Relaxed crystal structures

GeSe2 (P-3m1), relaxed in HSE06+D3:
{"group": "P-3m1", "cell": {"a": 3.553, "c": 5.911}, "sites": [["Ge", "1a", 0, 0, 0], ["Se", "2d", "1/3", "2/3", 0.2496]]}

ZrS2 (P-3m1), relaxed in HSE06+D3:
{"group": "P-3m1", "cell": {"a": 3.623, "c": 5.642}, "sites": [["Zr", "1a", 0, 0, 0], ["S", "2d", "1/3", "2/3", 0.2561]]}

GeS2 (P-3m1), relaxed in HSE06+D3:
{"group": "P-3m1", "cell": {"a": 3.375, "c": 5.695}, "sites": [["Ge", "1a", 0, 0, 0], ["S", "2d", "1/3", "2/3", 0.2401]]}
